Relaxed point defects in Li2Hf3Te7 (R3)

Each is one defect in a periodic cell, named by the atoms that it adds and removes. Nearby atoms may have rearranged, and its site needn't be the most stable one. Unless it was free, the lattice is the bulk crystal's, which may come from another functional.

One interstitial Cu atom (CuHf12Li8Te28), relaxed in r2SCAN+rVV10 with the lattice free:
49
Lattice="-10.7067 0 0 5.3533 9.2723 0 -5.3533 3.0907 -13.9098" pbc="T T T"
Li -0.016 12.345 -13.855
Te -13.732 3.537 -12.22
Te -6.944 4.87 -12.22
Te -10.723 6.163 -12.211
Te -3.857 7.507 -12.248
Te -7.639 8.818 -12.248
Te -0.786 10.083 -12.22
Te -4.613 11.438 -12.248
Li -7.713 2.635 -10.456
Li -4.577 5.321 -10.456
Li -9.172 10.534 -10.456
Te -9.172 4.36 -8.73
Te -2.353 5.722 -8.73
Te -6.171 7.08 -8.669
Te -9.937 8.408 -8.73
Te -3.086 9.647 -8.669
Te -6.851 11.035 -8.669
Te -5.369 3.073 -8.644
Hf -9.927 2.241 -6.971
Hf -2.99 3.611 -6.993
Hf -7.025 4.865 -6.993
Li -10.723 6.163 -6.998
Hf -3.811 7.436 -6.971
Hf -7.724 8.814 -6.971
Hf -0.74 10.015 -6.993
Te -3.856 1.347 -5.283
Te -7.621 2.625 -5.283
Te -4.631 5.247 -5.283
Te -5.369 9.254 -5.281
Te -0.789 3.891 -5.249
Te -8.368 6.63 -5.249
Te -1.597 7.969 -5.249
Li -9.174 4.376 -3.582
Li -2.338 5.716 -3.582
Li 0.757 8.398 -3.582
Cu -5.369 9.254 -2.675
Te -9.914 2.273 -1.799
Te -3.79 7.409 -1.799
Te 2.949 8.809 -1.799
Te -6.166 0.891 -1.744
Te -3.082 3.474 -1.744
Te -6.86 4.853 -1.744
Te -0.016 6.163 -1.693
Hf -3.847 1.315 -0.004
Hf -7.653 2.633 -0.004
Hf -0.784 3.859 -0.024
Hf -4.608 5.27 -0.004
Hf 2.364 6.651 -0.024
Hf -1.628 7.981 -0.024
